Relaxed structures from a DFT study of the C40 VSi2(0001) / 4 atomic planes of hcp Ru(0001) / C40 VSi2(0001) junction

They can include metastable forms and reference structures, such as a clean host or a free molecule. Learned potentials proposed many of the starting structures, and made any amorphous part.

The stack (12 Ru, 20 Si and 10 V atoms), relaxed in r2SCAN under constraints:
42
Lattice="4.5811 0 0 -2.2906 3.9674 0 0 0 41" pbc="T T F"
Si 3.436 0.695 6.5
V 1.145 1.984 6.5
Si -1.145 3.272 6.5
V 2.291 0 8.601
Si -0.029 1.339 8.601
Si 2.32 2.628 8.601
Si 2.319 1.334 10.697
Si -0.029 2.633 10.698
V 2.29 3.967 10.71
Si 3.433 0.7 12.801
V 1.145 1.983 12.796
Si -1.144 3.265 12.804
Si 0.074 1.26 14.92
Si 2.211 2.701 14.922
V -0.002 3.967 14.872
Ru -1.132 2.001 16.776
Ru 1.167 0.674 17.111
Ru 1.15 3.336 17.115
Ru 4.198 0.654 19.222
Ru 1.909 1.968 19.213
Ru -0.379 3.29 19.211
Ru 3.438 1.975 21.324
Ru 1.147 3.3 21.346
Ru 1.146 0.648 21.355
Ru -0.353 0.659 23.5
Ru 1.896 1.964 23.479
Ru -0.397 3.332 23.506
Si -1.105 2.055 25.501
Si 1.212 3.366 25.505
V 1.205 0.754 25.691
Si 2.392 0.084 27.699
Si 0.064 1.5 27.699
V 2.373 2.781 27.664
V 3.518 0.785 29.793
Si 1.208 2.118 29.792
Si -1.043 3.421 29.792
V 1.227 0.785 31.895
Si -1.035 2.124 31.895
Si 1.197 3.413 31.895
Si 2.372 0.089 33.996
Si 0.081 1.48 33.996
V 2.372 2.768 33.996

The stack (12 Ru, 20 Si and 10 V atoms), relaxed in r2SCAN under constraints:
42
Lattice="4.5811 0 0 -2.2906 3.9674 0 0 0 41" pbc="T T F"
Si 3.436 0.695 6.5
V 1.145 1.984 6.5
Si -1.145 3.272 6.5
V 2.291 0 8.601
Si -0.029 1.339 8.601
Si 2.32 2.628 8.601
V -0.001 0 10.701
Si 2.309 1.333 10.702
Si -0.02 2.636 10.703
Si 3.453 0.714 12.795
V 1.144 1.996 12.83
Si -1.166 3.267 12.796
V 0.025 3.932 14.805
Si 0.04 1.267 14.988
Si 2.301 2.576 14.993
Ru 1.604 1.165 17.004
Ru -0.682 2.534 16.978
Ru 1.566 3.83 16.987
Ru 0.062 3.814 19.145
Ru 0.062 1.177 19.155
Ru 2.352 2.498 19.152
Ru 1.589 1.174 21.277
Ru -0.706 2.493 21.282
Ru 1.588 3.823 21.276
Ru 0.044 1.207 23.448
Ru 2.377 2.506 23.441
Ru 0.047 3.806 23.426
Si 1.647 1.248 25.436
Si 1.612 3.903 25.439
V -0.656 2.602 25.622
V 2.799 0.657 27.598
Si 0.527 1.929 27.633
Si -1.8 3.343 27.632
Si -0.619 1.299 29.724
V 1.652 2.632 29.726
Si -0.658 3.964 29.725
Si 3.972 0.003 31.826
Si 1.622 1.291 31.826
V -0.639 2.631 31.826
V 2.797 0.647 33.927
Si 0.506 1.936 33.927
Si -1.784 3.326 33.927

The stack (12 Ru, 20 Si and 10 V atoms), relaxed in r2SCAN under constraints:
42
Lattice="4.5811 0 0 -2.2906 3.9674 0 0 0 41" pbc="T T F"
Si 3.436 0.695 6.5
V 1.145 1.984 6.5
Si -1.145 3.272 6.5
V 2.291 0 8.601
Si -0.029 1.339 8.601
Si 2.32 2.628 8.601
Si 2.311 1.331 10.704
Si -0.018 2.634 10.703
V -2.291 3.967 10.702
Si 3.457 0.7 12.796
V 1.148 1.972 12.832
Si -1.162 3.252 12.798
V 2.271 0.032 14.805
Si -0.016 1.383 14.993
Si 2.248 2.689 14.993
Ru 0.705 0.11 16.983
Ru 2.953 1.408 16.996
Ru 0.663 2.771 17.012
Ru -0.086 1.436 19.146
Ru 2.207 2.759 19.144
Ru 2.204 0.118 19.162
Ru 0.68 0.112 21.281
Ru 2.971 1.432 21.269
Ru 0.681 2.759 21.28
Ru -0.117 1.416 23.383
Ru 2.179 2.756 23.382
Ru 2.181 0.1 23.717
V 4.486 0.101 25.626
Si 2.22 1.511 25.581
Si -0.108 2.66 25.584
Si 3.337 0.804 27.708
V 1.056 2.092 27.714
Si -1.225 3.377 27.706
V 2.203 0.104 29.82
Si -0.115 1.441 29.816
Si 2.23 2.736 29.816
V 4.493 0.104 31.919
Si 2.231 1.444 31.919
Si -0.118 2.732 31.919
Si 3.347 0.799 34.02
V 1.057 2.088 34.02
Si -1.234 3.377 34.02

The stack (12 Ru, 20 Si and 10 V atoms, net moment 3.8 μB), relaxed in r2SCAN under constraints:
42
Lattice="4.5811 0 0 -2.2906 3.9674 0 0 0 41" pbc="T T F"
Si 3.436 0.695 6.5
V 1.145 1.984 6.5
Si -1.145 3.272 6.5
V 2.291 0 8.601
Si -0.029 1.339 8.601
Si 2.32 2.628 8.601
Si 2.314 1.331 10.708
Si -0.019 2.635 10.707
V -2.289 3.967 10.702
Si 3.459 0.7 12.799
V 1.15 1.972 12.833
Si -1.161 3.253 12.802
V 2.273 0.032 14.807
Si -0.014 1.383 14.993
Si 2.249 2.688 14.993
Ru 0.701 0.107 16.982
Ru 2.949 1.405 16.998
Ru 0.659 2.768 17.013
Ru -0.09 1.434 19.146
Ru 2.203 2.756 19.144
Ru 2.2 0.115 19.162
Ru 0.676 0.109 21.281
Ru 2.967 1.429 21.269
Ru 0.677 2.756 21.28
Ru -0.12 1.413 23.383
Ru 2.176 2.754 23.382
Ru 2.178 0.097 23.717
V 4.484 0.099 25.624
Si 2.216 1.509 25.58
Si -0.111 2.658 25.584
Si 3.334 0.803 27.705
V 1.054 2.091 27.713
Si -1.226 3.377 27.703
V 2.201 0.104 29.82
Si -0.119 1.44 29.813
Si 2.23 2.736 29.812
V 4.493 0.104 31.919
Si 2.231 1.444 31.919
Si -0.118 2.732 31.919
Si 3.347 0.799 34.02
V 1.057 2.088 34.02
Si -1.234 3.377 34.02

One of the parted halves (12 Ru, 10 Si and 5 V atoms), relaxed in r2SCAN with the first 6 atoms held:
27
Lattice="4.5811 0 0 -2.2906 3.9674 0 0 0 41" pbc="T T F"
Si 3.436 0.695 6.5
V 1.145 1.984 6.5
Si -1.145 3.272 6.5
V 2.291 0 8.601
Si -0.029 1.339 8.601
Si 2.32 2.628 8.601
Si 2.31 1.33 10.705
Si -0.018 2.635 10.704
V -2.29 3.966 10.701
Si 3.461 0.701 12.795
V 1.148 1.972 12.838
Si -1.165 3.253 12.798
V 2.27 0.034 14.794
Si -0.02 1.389 15
Si 2.245 2.695 15.002
Ru 0.68 0.124 16.978
Ru 2.927 1.42 16.99
Ru 0.639 2.786 17.001
Ru 2.178 0.132 19.154
Ru -0.111 1.451 19.16
Ru 2.177 2.771 19.159
Ru 0.651 0.123 21.3
Ru 2.943 1.447 21.3
Ru 0.651 2.769 21.298
Ru 2.179 0.124 23.379
Ru -0.108 1.447 23.381
Ru 2.18 2.767 23.381

One of the parted halves (12 Ru, 10 Si and 5 V atoms, net moment 1.9 μB), relaxed in r2SCAN with the first 6 atoms held:
27
Lattice="4.5811 0 0 -2.2906 3.9674 0 0 0 41" pbc="T T F"
Si 3.436 0.695 6.5
V 1.145 1.984 6.5
Si -1.145 3.272 6.5
V 2.291 0 8.601
Si -0.029 1.339 8.601
Si 2.32 2.628 8.601
Si 2.312 1.33 10.71
Si -0.02 2.636 10.709
V -2.29 3.967 10.702
Si 3.462 0.701 12.801
V 1.148 1.971 12.84
Si -1.166 3.254 12.803
V 2.267 0.039 14.797
Si -0.019 1.394 15.003
Si 2.244 2.699 15.004
Ru 0.684 0.13 16.982
Ru 2.931 1.427 16.992
Ru 0.643 2.793 17.004
Ru 2.182 0.139 19.156
Ru -0.107 1.458 19.163
Ru 2.182 2.778 19.162
Ru 0.655 0.13 21.303
Ru 2.947 1.454 21.303
Ru 0.655 2.776 21.301
Ru 2.184 0.13 23.382
Ru -0.104 1.453 23.383
Ru 2.184 2.774 23.384

One of the parted halves (10 Si and 5 V atoms), relaxed in r2SCAN with the first 6 atoms held:
15
Lattice="4.5811 0 0 -2.2906 3.9674 0 0 0 41" pbc="T T F"
V 4.493 0.104 31.919
Si 2.231 1.444 31.919
Si -0.118 2.732 31.919
Si 3.347 0.799 34.02
V 1.057 2.088 34.02
Si -1.234 3.377 34.02
Si 2.148 1.429 25.559
Si -0.037 2.744 25.559
V 4.491 0.102 25.698
Si 3.343 0.807 27.702
V 1.057 2.089 27.742
Si -1.229 3.37 27.702
V 2.203 0.104 29.819
Si -0.118 1.436 29.821
Si 2.233 2.74 29.82

One of the parted halves (10 Si and 5 V atoms, net moment 3.7 μB), relaxed in r2SCAN with the first 6 atoms held:
15
Lattice="4.5811 0 0 -2.2906 3.9674 0 0 0 41" pbc="T T F"
V 4.493 0.104 31.919
Si 2.231 1.444 31.919
Si -0.118 2.732 31.919
Si 3.347 0.799 34.02
V 1.057 2.088 34.02
Si -1.234 3.377 34.02
V 4.493 0.102 25.65
Si 2.164 1.434 25.569
Si -0.051 2.737 25.569
Si 3.342 0.799 27.706
V 1.058 2.087 27.728
Si -1.227 3.374 27.703
V 2.203 0.103 29.818
Si -0.119 1.44 29.816
Si 2.233 2.736 29.817
